Relaxed structures: Fm-3m NdSe(100) on I-42d CdSiAs2(110)

8 cells of NdSe(100) on 3 of CdSiAs2(110), with [01-1] along [1-10]; the film is strained by −0.9% and −2.8% in the plane and +0.5% along its normal. The learned potential PET-MAD placed the film on the substrate, for up to three pairs of terminations. DFT then relaxed up to 6 Å on each side of the interface, with the rest of the substrate held and the rest of the film rigid, and the same atoms of each slab alone.

The interface (66 As, 33 Cd, 32 Nd, 32 Se and 33 Si atoms), relaxed in r2SCAN+rVV10:
196
Lattice="5.0663 6.6295 0 -15.5457 6.6295 0 0 0 48" pbc="T T F"
As -11.065 6.015 7.048
As -4.194 6.015 7.048
As 2.677 6.015 7.048
As -0.189 2.437 7.544
As -8.864 9.067 7.544
As -1.994 9.067 7.544
Cd -4.653 3.59 7.943
Cd 2.218 3.59 7.943
Cd -6.457 10.22 7.943
Si -9.18 6.768 8
Si -2.309 6.768 8
Si 4.561 6.768 8
As -7.665 5.722 9.43
As -0.794 5.722 9.43
As -9.469 12.351 9.43
Cd -12.01 6.607 9.518
Cd -5.139 6.607 9.518
Cd 1.731 6.607 9.518
Si -7.808 3.349 9.587
Si -0.937 3.349 9.587
Si -9.612 9.979 9.587
As -3.169 2.596 9.848
As -11.844 9.225 9.848
As -4.973 9.225 9.848
As 0.249 2.643 11.537
As -8.426 9.272 11.537
As -1.556 9.272 11.537
Si -4.366 3.314 11.734
Si 2.505 3.314 11.734
Cd -15.527 6.646 11.723
Cd -8.656 6.646 11.723
Cd -1.786 6.646 11.723
Si -6.17 9.943 11.734
As -11.121 5.673 11.864
As -4.251 5.673 11.864
As 2.62 5.673 11.864
As -3.356 2.352 13.629
As -12.031 8.982 13.629
As -5.16 8.982 13.629
Cd -7.773 3.315 13.797
Cd -0.902 3.315 13.797
Si -12.11 6.63 13.797
Si -5.24 6.63 13.797
Si 1.631 6.63 13.797
Cd -9.577 9.944 13.797
As -7.488 5.935 13.966
As -0.618 5.935 13.966
As -9.293 12.564 13.966
As -10.924 5.935 15.715
As -4.053 5.935 15.715
As 2.818 5.935 15.715
Si 0 0 15.883
Cd -4.338 3.315 15.883
Cd 2.533 3.315 15.883
Si -8.675 6.629 15.883
Si -1.804 6.63 15.883
Cd -6.142 9.944 15.883
As 0.08 2.352 16.052
As -8.595 8.982 16.052
As -1.725 8.982 16.052
As -7.693 5.667 17.801
As -0.822 5.667 17.801
As -9.497 12.296 17.801
Si -7.773 3.315 17.969
Si -0.902 3.315 17.969
Cd -12.11 6.63 17.969
Cd -5.24 6.63 17.969
Cd 1.631 6.63 17.969
Si -9.577 9.944 17.969
As -3.151 2.62 18.138
As -11.826 9.249 18.138
As -4.955 9.249 18.138
As 0.285 2.62 19.887
As -8.39 9.249 19.887
As -1.52 9.249 19.887
Cd 0 0 20.055
Si -4.338 3.315 20.055
Si 2.533 3.315 20.055
Cd -8.675 6.629 20.055
Cd -1.804 6.63 20.055
Si -6.142 9.944 20.055
As -11.128 5.667 20.224
As -4.258 5.667 20.224
As 2.613 5.667 20.224
As -3.356 2.352 21.973
As -12.031 8.982 21.973
As -5.16 8.982 21.973
Cd -7.773 3.315 22.141
Cd -0.902 3.315 22.141
Si -12.11 6.63 22.141
Si -5.24 6.63 22.141
Si 1.631 6.63 22.141
Cd -9.577 9.944 22.141
As -7.488 5.935 22.31
As -0.618 5.935 22.31
As -9.293 12.564 22.31
As -4.037 5.888 23.983
As 2.862 5.85 24.041
Cd -4.44 3.32 24.125
As -10.989 6 24.148
Cd -6.298 10.014 24.136
Si -8.691 6.625 24.243
Si -1.828 6.617 24.173
Si -10.446 13.238 24.28
As 0.076 2.347 24.445
As -1.764 8.945 24.366
Cd -12.934 9.832 24.383
As -8.727 8.999 24.523
As -7.571 5.585 26.051
As -0.874 5.691 26.078
Cd 1.564 6.727 26.109
Cd -5.103 6.621 26.229
Si -1.11 3.346 26.255
As -5.03 9.219 26.299
Si -2.786 9.857 26.265
As -9.495 12.313 26.31
As -3.359 2.711 26.399
Cd -12.035 6.592 26.606
Si -9.66 9.916 26.557
As -11.973 9.286 26.85
Cd -0.56 0.258 28.103
Cd -8.822 6.633 28.071
Cd -1.871 6.567 28.35
As -1.708 9.369 28.336
As -0.134 2.949 28.379
Si -4.434 3.406 28.416
As -8.302 9.204 28.462
Si -5.861 9.593 28.46
Si 2.15 3.688 28.645
As -4.459 5.764 28.611
As 2.051 6.081 28.62
As -10.967 5.332 28.777
Nd -8.534 3.733 30.638
Nd -0.01 7.89 30.644
Nd -2.681 4.552 30.779
Nd -5.766 7.077 30.915
Nd 0.716 2.19 31.125
Nd 3.087 5.303 31.225
Nd -9.079 9.532 31.384
Se -9.51 12.467 31.379
Nd -11.622 6.167 31.485
Se -2.24 1.679 31.604
Se -5.611 4.118 31.617
Se -8.633 6.58 31.584
Se -2.92 7.53 31.593
Se 0.158 5.048 31.664
Se -11.923 9.046 31.671
Se -6.191 9.895 31.76
Se 0.646 2.075 34.338
Se -8.403 3.73 34.424
Se -2.629 4.566 34.378
Se 3.171 5.392 34.387
Se -5.848 7.038 34.382
Se -0.07 7.877 34.41
Se -9.113 9.529 34.432
Se -11.642 6.21 34.486
Nd -9.487 12.439 34.546
Nd -2.261 1.677 34.564
Nd -5.516 4.133 34.559
Nd 0.256 4.985 34.588
Nd -8.722 6.617 34.587
Nd -2.956 7.468 34.559
Nd -12.012 9.118 34.612
Nd -6.206 9.926 34.644
Se -2.249 1.66 37.47
Nd 0.644 2.075 37.511
Nd -8.396 3.732 37.511
Se -5.502 4.146 37.47
Nd -2.609 4.561 37.511
Se 0.284 4.975 37.47
Nd 3.177 5.389 37.511
Nd -11.649 6.218 37.511
Se -8.755 6.632 37.47
Nd -5.862 7.047 37.511
Se -2.969 7.461 37.47
Nd -0.076 7.875 37.511
Se -12.009 9.118 37.47
Nd -9.116 9.533 37.511
Se -6.222 9.947 37.47
Se -9.475 12.433 37.47
Nd -2.252 1.664 40.393
Nd -5.505 4.151 40.393
Nd 0.282 4.979 40.393
Nd -8.758 6.636 40.393
Nd -2.972 7.465 40.393
Nd -12.011 9.123 40.393
Nd -6.225 9.951 40.393
Nd -9.478 12.437 40.393
Se 0.642 2.079 40.742
Se -8.397 3.736 40.742
Se -2.611 4.565 40.742
Se 3.175 5.393 40.742
Se -11.65 6.222 40.742
Se -5.864 7.051 40.742
Se -0.078 7.879 40.742
Se -9.117 9.537 40.742

The strained slab of Fm-3m NdSe(100) alone (32 Nd and 32 Se atoms), relaxed in r2SCAN+rVV10:
64
Lattice="5.0663 6.6295 0 -15.5457 6.6295 0 0 0 23.04" pbc="T T F"
Se -2.277 1.664 6.852
Se -5.53 4.15 6.852
Se 0.257 4.979 6.852
Se -8.783 6.636 6.852
Se -2.997 7.465 6.852
Se -12.036 9.122 6.852
Se -6.25 9.951 6.852
Se -9.503 12.437 6.852
Nd 0.617 2.079 7.286
Nd -8.423 3.736 7.286
Nd -2.636 4.565 7.286
Nd 3.15 5.394 7.286
Nd -11.676 6.222 7.286
Nd -5.889 7.051 7.286
Nd -0.103 7.879 7.286
Nd -9.143 9.537 7.286
Nd -2.276 1.662 9.946
Nd -5.529 4.148 9.946
Nd 0.258 4.977 9.946
Nd -8.782 6.634 9.946
Nd -2.996 7.463 9.946
Nd -12.035 9.12 9.946
Nd -6.249 9.949 9.946
Nd -9.502 12.435 9.946
Se 0.617 2.076 10.14
Se -8.422 3.734 10.14
Se -2.636 4.562 10.14
Se 3.151 5.391 10.14
Se -11.675 6.22 10.14
Se -5.889 7.048 10.14
Se -0.102 7.877 10.14
Se -9.142 9.534 10.14
Se -2.274 1.659 13.018
Se -5.528 4.145 13.018
Se 0.259 4.973 13.018
Se -8.781 6.631 13.018
Se -2.994 7.46 13.018
Se -12.034 9.117 13.018
Se -6.248 9.946 13.018
Se -9.501 12.432 13.018
Nd 0.619 2.073 13.06
Nd -8.421 3.731 13.06
Nd -2.634 4.559 13.06
Nd 3.152 5.388 13.06
Nd -11.674 6.217 13.06
Nd -5.888 7.045 13.06
Nd -0.101 7.874 13.06
Nd -9.141 9.532 13.06
Nd -2.277 1.663 15.941
Nd -5.53 4.149 15.941
Nd 0.256 4.978 15.941
Nd -8.783 6.635 15.941
Nd -2.997 7.464 15.941
Nd -12.036 9.121 15.941
Nd -6.25 9.95 15.941
Nd -9.503 12.436 15.941
Se 0.617 2.077 16.291
Se -8.422 3.735 16.291
Se -2.636 4.563 16.291
Se 3.15 5.392 16.291
Se -11.675 6.221 16.291
Se -5.889 7.05 16.291
Se -0.103 7.878 16.291
Se -9.142 9.536 16.291
